Relaxed structures from a DFT study of gaseous RhH; name: rhodium monohydride

They can include metastable forms and fragments. An ion may have rearranged or come apart. Learned potentials proposed many of the starting structures.

The neutral form of RhH (1 H and 1 Rh atoms, triplet), relaxed in ωB97X-D3(BJ):
2
pbc="F F F"
Rh 0.774 0.039 0.105
H -0.774 -0.039 -0.105

The cation of RhH (1 H and 1 Rh atoms, charge +1, doublet), relaxed in ωB97X-D3(BJ):
2
pbc="F F F"
Rh 0.736 0.04 0.09
H -0.736 -0.04 -0.09

The anion of RhH (1 H and 1 Rh atoms, charge -1, doublet), relaxed in ωB97X-D3(BJ):
2
pbc="F F F"
Rh 0.772 0.042 0.094
H -0.772 -0.042 -0.094
